Relaxed structures from a DFT study of the Ru vacancy on Al-terminated CsCl-type RuAl(111)

They can include metastable forms and reference structures, such as a clean host or a free molecule. Learned potentials proposed many of the starting structures, and made any amorphous part.

A slab (Al54Ru44), relaxed in r2SCAN with the first 45 atoms held:
98
Lattice="12.6559 0 0 6.328 10.9604 0 0 0 24" pbc="T T F"
Al 0 0 6.5
Al 4.219 0 6.5
Al 8.437 0 6.5
Al 2.109 3.654 6.5
Al 6.328 3.654 6.5
Al 10.547 3.654 6.5
Al 4.219 7.307 6.5
Al 8.437 7.307 6.5
Al 12.656 7.307 6.5
Ru 2.109 1.218 7.361
Ru 6.328 1.218 7.361
Ru 10.547 1.218 7.361
Ru 4.219 4.871 7.361
Ru 8.437 4.871 7.361
Ru 12.656 4.871 7.361
Ru 6.328 8.525 7.361
Ru 10.547 8.525 7.361
Ru 14.765 8.525 7.361
Al 4.219 2.436 8.222
Al 8.437 2.436 8.222
Al 12.656 2.436 8.222
Al 6.328 6.089 8.222
Al 10.547 6.089 8.222
Al 14.765 6.089 8.222
Al 8.437 9.742 8.222
Al 12.656 9.742 8.222
Al 16.875 9.742 8.222
Ru 0 0 9.083
Ru 4.219 0 9.083
Ru 8.437 0 9.083
Ru 2.109 3.654 9.083
Ru 6.328 3.654 9.083
Ru 10.547 3.654 9.083
Ru 4.219 7.307 9.083
Ru 8.437 7.307 9.083
Ru 12.656 7.307 9.083
Al 2.109 1.218 9.944
Al 6.328 1.218 9.944
Al 10.547 1.218 9.944
Al 4.219 4.871 9.944
Al 8.437 4.871 9.944
Al 12.656 4.871 9.944
Al 6.328 8.525 9.944
Al 10.547 8.525 9.944
Al 14.765 8.525 9.944
Ru 4.213 2.432 10.78
Ru 8.443 2.432 10.78
Ru 12.656 2.425 10.825
Ru 6.328 6.096 10.78
Ru 10.547 6.089 10.78
Ru 14.765 6.089 10.78
Ru 8.428 9.748 10.825
Ru 12.656 9.742 10.78
Ru 16.884 9.748 10.825
Al 6.328 3.654 11.631
Al 0 0.001 11.669
Al 4.209 0 11.657
Al 8.446 0 11.657
Al 2.105 3.645 11.657
Al 10.551 3.645 11.656
Al 4.224 7.315 11.657
Al 8.432 7.315 11.657
Al 12.656 7.307 11.669
Ru 6.328 1.207 12.489
Ru 4.208 4.878 12.489
Ru 8.448 4.877 12.489
Ru 12.656 4.883 12.482
Ru 10.557 8.518 12.483
Ru 14.756 8.519 12.482
Ru 2.094 1.208 12.603
Ru 10.562 1.208 12.603
Ru 6.328 8.544 12.601
Al 4.245 2.452 13.31
Al 8.41 2.451 13.31
Al 6.328 6.06 13.31
Al 10.574 6.104 13.319
Al 14.739 6.105 13.32
Al 12.656 9.711 13.318
Al 12.656 2.47 13.38
Al 8.469 9.724 13.381
Al 16.843 9.724 13.38
Ru 6.328 3.656 14.203
Ru 10.536 3.707 14.258
Ru 14.776 3.708 14.259
Ru 8.479 7.267 14.259
Ru 12.656 7.308 14.321
Ru 16.835 7.269 14.261
Ru 10.602 10.943 14.259
Ru 14.709 10.943 14.259
Al 12.656 4.828 14.948
Al 10.507 8.547 14.949
Al 14.805 8.547 14.948
Al 6.328 1.287 14.972
Al 4.271 4.835 14.971
Al 8.385 4.834 14.97
Al 2.477 1.429 15.054
Al 10.177 1.429 15.055
Al 6.331 8.109 15.051

A slab (Al54Ru44), relaxed in r2SCAN with the first 45 atoms held:
98
Lattice="12.6559 0 0 6.328 10.9604 0 0 0 24" pbc="T T F"
Al 0 0 6.5
Al 4.219 0 6.5
Al 8.437 0 6.5
Al 2.109 3.654 6.5
Al 6.328 3.654 6.5
Al 10.547 3.654 6.5
Al 4.219 7.307 6.5
Al 8.437 7.307 6.5
Al 12.656 7.307 6.5
Ru 2.109 1.218 7.361
Ru 6.328 1.218 7.361
Ru 10.547 1.218 7.361
Ru 4.219 4.871 7.361
Ru 8.437 4.871 7.361
Ru 12.656 4.871 7.361
Ru 6.328 8.525 7.361
Ru 10.547 8.525 7.361
Ru 14.765 8.525 7.361
Al 4.219 2.436 8.222
Al 8.437 2.436 8.222
Al 12.656 2.436 8.222
Al 6.328 6.089 8.222
Al 10.547 6.089 8.222
Al 14.765 6.089 8.222
Al 8.437 9.742 8.222
Al 12.656 9.742 8.222
Al 16.875 9.742 8.222
Ru 0 0 9.083
Ru 4.219 0 9.083
Ru 8.437 0 9.083
Ru 2.109 3.654 9.083
Ru 6.328 3.654 9.083
Ru 10.547 3.654 9.083
Ru 4.219 7.307 9.083
Ru 8.437 7.307 9.083
Ru 12.656 7.307 9.083
Al 2.109 1.218 9.944
Al 6.328 1.218 9.944
Al 10.547 1.218 9.944
Al 4.219 4.871 9.944
Al 8.437 4.871 9.944
Al 12.656 4.871 9.944
Al 6.328 8.525 9.944
Al 10.547 8.525 9.944
Al 14.765 8.525 9.944
Ru 4.213 2.442 10.812
Ru 8.434 2.433 10.789
Ru 12.67 2.427 10.843
Ru 6.323 6.092 10.764
Ru 10.547 6.094 10.789
Ru 14.763 6.083 10.812
Ru 8.429 9.745 10.812
Ru 12.659 9.741 10.796
Ru 16.879 9.748 10.812
Al 16.861 7.315 11.644
Al 6.324 3.648 11.657
Al 2.128 3.677 11.655
Al 10.543 3.656 11.662
Al 8.44 7.313 11.657
Al 12.661 7.309 11.674
Al 6.317 10.933 11.655
Al 10.567 10.948 11.66
Al 14.767 10.955 11.674
Ru 2.112 1.216 12.483
Ru 6.335 1.196 12.486
Ru 10.553 1.216 12.505
Ru 8.453 4.862 12.493
Ru 12.661 4.867 12.505
Ru 10.569 8.53 12.486
Ru 14.736 8.541 12.501
Ru 4.218 4.873 12.613
Ru 6.326 8.525 12.613
Al 4.235 2.446 13.346
Al 8.463 2.435 13.336
Al 6.394 6.051 13.26
Al 10.56 6.068 13.336
Al 8.436 9.723 13.346
Al 12.663 2.433 13.374
Al 14.747 6.111 13.351
Al 16.847 9.748 13.35
Al 12.638 9.753 13.424
Ru 16.837 7.329 14.23
Ru 8.478 0.041 14.305
Ru 4.085 0.077 14.268
Ru 6.361 3.562 14.258
Ru 10.522 3.668 14.277
Ru 8.533 7.324 14.258
Ru 12.641 7.251 14.304
Al 6.25 1.125 14.945
Al 1.906 1.334 14.916
Al 10.588 8.639 14.945
Al 10.635 1.24 14.965
Al 12.681 4.785 14.965
Al 8.301 4.95 14.963
Al 14.743 8.538 14.959
Al 4.724 5.14 15.105
Al 6.348 7.953 15.105
Ru 12.563 2.489 15.849

A slab (Al72Ru60), relaxed in r2SCAN with the first 60 atoms held:
132
Lattice="12.6559 -7.3069 0 12.6559 7.3069 0 0 0 24" pbc="T T F"
Al 6.328 -3.654 6.5
Al 10.547 -3.654 6.5
Al 14.765 -3.654 6.5
Al 0 0 6.5
Al 4.219 0 6.5
Al 8.437 0 6.5
Al 12.656 0 6.5
Al 16.875 0 6.5
Al 21.093 0 6.5
Al 6.328 3.653 6.5
Al 10.547 3.653 6.5
Al 14.765 3.653 6.5
Ru 10.547 -6.089 7.361
Ru 4.219 -2.436 7.361
Ru 8.437 -2.436 7.361
Ru 12.656 -2.436 7.361
Ru 16.875 -2.436 7.361
Ru 2.109 1.218 7.361
Ru 6.328 1.218 7.361
Ru 10.547 1.218 7.361
Ru 14.765 1.218 7.361
Ru 18.984 1.218 7.361
Ru 8.437 4.871 7.361
Ru 12.656 4.871 7.361
Al 8.437 -4.871 8.222
Al 12.656 -4.871 8.222
Al 2.109 -1.218 8.222
Al 6.328 -1.218 8.222
Al 10.547 -1.218 8.222
Al 14.765 -1.218 8.222
Al 18.984 -1.218 8.222
Al 4.219 2.436 8.222
Al 8.437 2.436 8.222
Al 12.656 2.436 8.222
Al 16.875 2.436 8.222
Al 10.547 6.089 8.222
Ru 6.328 -3.654 9.083
Ru 10.547 -3.654 9.083
Ru 14.765 -3.654 9.083
Ru 0 0 9.083
Ru 4.219 0 9.083
Ru 8.437 0 9.083
Ru 12.656 0 9.083
Ru 16.875 0 9.083
Ru 21.093 0 9.083
Ru 6.328 3.653 9.083
Ru 10.547 3.653 9.083
Ru 14.765 3.653 9.083
Al 10.547 -6.089 9.944
Al 4.219 -2.436 9.944
Al 8.437 -2.436 9.944
Al 12.656 -2.436 9.944
Al 16.875 -2.436 9.944
Al 2.109 1.218 9.944
Al 6.328 1.218 9.944
Al 10.547 1.218 9.944
Al 14.765 1.218 9.944
Al 18.984 1.218 9.944
Al 8.437 4.871 9.944
Al 12.656 4.871 9.944
Ru 8.437 -4.871 10.799
Ru 12.656 -4.871 10.799
Ru 2.109 -1.218 10.799
Ru 6.328 -1.218 10.799
Ru 10.547 -1.218 10.799
Ru 14.765 -1.218 10.799
Ru 18.984 -1.218 10.799
Ru 4.219 2.436 10.799
Ru 8.437 2.436 10.799
Ru 12.656 2.436 10.799
Ru 16.875 2.436 10.799
Ru 10.547 6.089 10.799
Al 6.328 -3.654 11.667
Al 10.547 -3.654 11.667
Al 14.765 -3.654 11.667
Al 0 0 11.667
Al 4.219 0 11.667
Al 8.437 0 11.667
Al 12.656 0 11.667
Al 16.875 0 11.667
Al 21.093 0 11.667
Al 6.328 3.653 11.667
Al 10.547 3.653 11.667
Al 14.765 3.653 11.667
Ru 10.547 -6.089 12.5
Ru 4.219 -2.436 12.5
Ru 8.437 -2.436 12.5
Ru 12.656 -2.436 12.5
Ru 16.875 -2.436 12.5
Ru 2.109 1.218 12.5
Ru 6.328 1.218 12.5
Ru 10.547 1.218 12.5
Ru 14.765 1.218 12.5
Ru 18.984 1.218 12.5
Ru 8.437 4.871 12.5
Ru 12.656 4.871 12.5
Al 8.437 -4.871 13.353
Al 12.656 -4.871 13.353
Al 2.109 -1.218 13.353
Al 6.328 -1.218 13.353
Al 10.547 -1.218 13.353
Al 14.765 -1.218 13.353
Al 18.984 -1.218 13.353
Al 4.219 2.436 13.353
Al 8.437 2.436 13.353
Al 12.656 2.436 13.353
Al 16.875 2.436 13.353
Al 10.547 6.089 13.353
Ru 6.328 -3.654 14.286
Ru 10.547 -3.654 14.286
Ru 14.765 -3.654 14.286
Ru 0 0 14.286
Ru 4.219 0 14.286
Ru 8.437 0 14.286
Ru 12.656 0 14.286
Ru 16.875 0 14.286
Ru 21.093 0 14.286
Ru 6.328 3.653 14.286
Ru 10.547 3.653 14.286
Ru 14.765 3.653 14.286
Al 10.547 -6.089 14.948
Al 4.219 -2.436 14.948
Al 8.437 -2.436 14.948
Al 12.656 -2.436 14.948
Al 16.875 -2.436 14.948
Al 2.109 1.218 14.948
Al 6.328 1.218 14.948
Al 10.547 1.218 14.948
Al 14.765 1.218 14.948
Al 18.984 1.218 14.948
Al 8.437 4.871 14.948
Al 12.656 4.871 14.948

A slab (Al72Ru59), relaxed in r2SCAN with the first 60 atoms held:
131
Lattice="12.6559 -7.3069 0 12.6559 7.3069 0 0 0 24" pbc="T T F"
Al 6.328 -3.654 6.5
Al 10.547 -3.654 6.5
Al 14.765 -3.654 6.5
Al 0 0 6.5
Al 4.219 0 6.5
Al 8.437 0 6.5
Al 12.656 0 6.5
Al 16.875 0 6.5
Al 21.093 0 6.5
Al 6.328 3.653 6.5
Al 10.547 3.653 6.5
Al 14.765 3.653 6.5
Ru 10.547 -6.089 7.361
Ru 4.219 -2.436 7.361
Ru 8.437 -2.436 7.361
Ru 12.656 -2.436 7.361
Ru 16.875 -2.436 7.361
Ru 2.109 1.218 7.361
Ru 6.328 1.218 7.361
Ru 10.547 1.218 7.361
Ru 14.765 1.218 7.361
Ru 18.984 1.218 7.361
Ru 8.437 4.871 7.361
Ru 12.656 4.871 7.361
Al 8.437 -4.871 8.222
Al 12.656 -4.871 8.222
Al 2.109 -1.218 8.222
Al 6.328 -1.218 8.222
Al 10.547 -1.218 8.222
Al 14.765 -1.218 8.222
Al 18.984 -1.218 8.222
Al 4.219 2.436 8.222
Al 8.437 2.436 8.222
Al 12.656 2.436 8.222
Al 16.875 2.436 8.222
Al 10.547 6.089 8.222
Ru 6.328 -3.654 9.083
Ru 10.547 -3.654 9.083
Ru 14.765 -3.654 9.083
Ru 0 0 9.083
Ru 4.219 0 9.083
Ru 8.437 0 9.083
Ru 12.656 0 9.083
Ru 16.875 0 9.083
Ru 21.093 0 9.083
Ru 6.328 3.653 9.083
Ru 10.547 3.653 9.083
Ru 14.765 3.653 9.083
Al 10.547 -6.089 9.944
Al 4.219 -2.436 9.944
Al 8.437 -2.436 9.944
Al 12.656 -2.436 9.944
Al 16.875 -2.436 9.944
Al 2.109 1.218 9.944
Al 6.328 1.218 9.944
Al 10.547 1.218 9.944
Al 14.765 1.218 9.944
Al 18.984 1.218 9.944
Al 8.437 4.871 9.944
Al 12.656 4.871 9.944
Ru 8.434 -4.87 10.789
Ru 12.656 -4.89 10.812
Ru 2.093 -1.208 10.812
Ru 6.33 -1.211 10.787
Ru 10.54 -1.219 10.787
Ru 14.772 -1.219 10.787
Ru 18.981 -1.211 10.787
Ru 4.222 2.437 10.789
Ru 8.442 2.43 10.787
Ru 12.656 2.432 10.789
Ru 16.87 2.43 10.787
Ru 10.563 6.099 10.812
Al 10.546 -3.659 11.645
Al 14.766 -3.659 11.645
Al 4.214 0.003 11.645
Al 21.098 0.003 11.645
Al 10.551 3.656 11.645
Al 14.76 3.656 11.645
Al 6.326 -3.652 11.655
Al 0 0 11.693
Al 8.437 0 11.675
Al 12.656 -0.003 11.655
Al 16.875 0 11.675
Al 6.33 3.655 11.655
Ru 4.222 -2.438 12.472
Ru 8.428 -2.424 12.505
Ru 12.656 -2.432 12.472
Ru 16.884 -2.424 12.505
Ru 6.342 1.22 12.505
Ru 10.541 1.204 12.505
Ru 14.771 1.204 12.504
Ru 18.97 1.22 12.505
Ru 8.434 4.869 12.472
Ru 10.543 -6.087 12.606
Ru 2.113 1.22 12.606
Ru 12.656 4.866 12.605
Al 8.37 -4.832 13.329
Al 6.348 -1.207 13.333
Al 10.527 -1.205 13.333
Al 14.785 -1.205 13.332
Al 18.963 -1.208 13.333
Al 8.436 2.412 13.332
Al 12.656 2.358 13.329
Al 16.876 2.412 13.332
Al 4.286 2.475 13.329
Al 12.656 -4.855 13.354
Al 2.123 -1.226 13.354
Al 10.533 6.081 13.354
Ru 10.549 -3.612 14.232
Ru 14.763 -3.611 14.232
Ru 4.253 -0.023 14.232
Ru 21.058 -0.023 14.232
Ru 10.509 3.634 14.232
Ru 14.803 3.634 14.232
Ru 6.246 -3.606 14.271
Ru 12.656 -0.095 14.271
Ru 8.437 0 14.328
Ru 16.875 0 14.328
Ru 6.41 3.7 14.271
Al 8.416 -2.53 14.964
Al 12.656 -2.541 14.963
Al 16.896 -2.531 14.964
Al 4.128 -2.383 14.963
Al 10.639 1.246 14.964
Al 14.673 1.246 14.964
Al 6.257 1.283 14.964
Al 19.055 1.283 14.965
Al 8.528 4.924 14.963
Al 10.12 -5.843 15.08
Al 2.535 1.464 15.08
Al 12.656 4.38 15.079

A slab (Al72Ru59), relaxed in r2SCAN with the first 60 atoms held:
131
Lattice="12.6559 -7.3069 0 12.6559 7.3069 0 0 0 24" pbc="T T F"
Al 6.328 -3.654 6.5
Al 10.547 -3.654 6.5
Al 14.765 -3.654 6.5
Al 0 0 6.5
Al 4.219 0 6.5
Al 8.437 0 6.5
Al 12.656 0 6.5
Al 16.875 0 6.5
Al 21.093 0 6.5
Al 6.328 3.653 6.5
Al 10.547 3.653 6.5
Al 14.765 3.653 6.5
Ru 10.547 -6.089 7.361
Ru 4.219 -2.436 7.361
Ru 8.437 -2.436 7.361
Ru 12.656 -2.436 7.361
Ru 16.875 -2.436 7.361
Ru 2.109 1.218 7.361
Ru 6.328 1.218 7.361
Ru 10.547 1.218 7.361
Ru 14.765 1.218 7.361
Ru 18.984 1.218 7.361
Ru 8.437 4.871 7.361
Ru 12.656 4.871 7.361
Al 8.437 -4.871 8.222
Al 12.656 -4.871 8.222
Al 2.109 -1.218 8.222
Al 6.328 -1.218 8.222
Al 10.547 -1.218 8.222
Al 14.765 -1.218 8.222
Al 18.984 -1.218 8.222
Al 4.219 2.436 8.222
Al 8.437 2.436 8.222
Al 12.656 2.436 8.222
Al 16.875 2.436 8.222
Al 10.547 6.089 8.222
Ru 6.328 -3.654 9.083
Ru 10.547 -3.654 9.083
Ru 14.765 -3.654 9.083
Ru 0 0 9.083
Ru 4.219 0 9.083
Ru 8.437 0 9.083
Ru 12.656 0 9.083
Ru 16.875 0 9.083
Ru 21.093 0 9.083
Ru 6.328 3.653 9.083
Ru 10.547 3.653 9.083
Ru 14.765 3.653 9.083
Al 10.547 -6.089 9.944
Al 4.219 -2.436 9.944
Al 8.437 -2.436 9.944
Al 12.656 -2.436 9.944
Al 16.875 -2.436 9.944
Al 2.109 1.218 9.944
Al 6.328 1.218 9.944
Al 10.547 1.218 9.944
Al 14.765 1.218 9.944
Al 18.984 1.218 9.944
Al 8.437 4.871 9.944
Al 12.656 4.871 9.944
Ru 12.645 -4.88 10.822
Ru 2.109 -1.196 10.837
Ru 6.32 -1.207 10.814
Ru 10.547 -1.219 10.783
Ru 14.765 -1.212 10.799
Ru 18.984 -1.219 10.783
Ru 23.21 -1.207 10.814
Ru 4.23 2.426 10.822
Ru 8.438 2.43 10.781
Ru 12.66 2.428 10.797
Ru 16.87 2.428 10.797
Ru 21.092 2.43 10.781
Al 6.331 -3.653 11.642
Al 14.765 -3.626 11.644
Al 10.544 3.654 11.642
Al 10.546 -3.652 11.667
Al 4.245 0.012 11.668
Al 8.444 -0.001 11.665
Al 12.655 -0.005 11.677
Al 16.875 -0.005 11.677
Al 21.086 -0.001 11.665
Al 25.285 0.011 11.668
Al 14.765 3.629 11.662
Al 6.329 3.654 11.667
Ru 14.765 -6.057 12.494
Ru 4.209 -2.431 12.491
Ru 8.431 -2.442 12.491
Ru 12.673 -2.427 12.49
Ru 16.858 -2.427 12.49
Ru 10.566 1.223 12.499
Ru 14.765 1.178 12.505
Ru 18.965 1.223 12.499
Ru 8.444 4.865 12.491
Ru 12.665 4.876 12.491
Ru 6.355 1.225 12.618
Ru 23.175 1.225 12.617
Al 10.569 -1.21 13.301
Al 18.962 -1.21 13.301
Al 8.517 2.465 13.332
Al 21.014 2.464 13.333
Al 12.6 -4.853 13.365
Al 2.109 -1.173 13.361
Al 6.346 -1.205 13.351
Al 14.765 -1.248 13.416
Al 23.185 -1.205 13.35
Al 12.703 2.408 13.356
Al 16.828 2.408 13.356
Al 4.274 2.454 13.365
Ru 14.765 -3.8 14.247
Ru 10.674 3.706 14.236
Ru 18.858 3.705 14.237
Ru 10.534 -3.572 14.278
Ru 18.997 -3.571 14.277
Ru 8.492 -0.085 14.275
Ru 21.039 -0.085 14.275
Ru 12.61 -0.011 14.327
Ru 16.919 -0.011 14.327
Ru 14.765 3.673 14.257
Al 12.737 -2.501 14.939
Al 16.793 -2.501 14.94
Al 2.109 1.009 14.928
Al 14.765 1.205 14.934
Al 8.325 -2.568 14.974
Al 4.145 -2.328 14.963
Al 10.45 1.314 14.962
Al 19.079 1.312 14.961
Al 8.549 4.738 14.974
Al 12.731 4.98 14.963
Al 6.796 1.472 15.081
Al 22.737 1.47 15.08
Ru 14.766 6.013 15.849
